Relaxed crystal structures

ZrNb2C3 (Immm), relaxed in PBEsol:
{"group": "Immm", "cell": {"a": 3.191, "b": 4.52, "c": 9.585}, "sites": [["Zr", "2a", 0, 0, 0], ["Nb", "4i", 0, 0, 0.3346], ["C", "2d", 0.5, 0, 0.5], ["C", "4j", 0.5, 0, 0.1712]]}
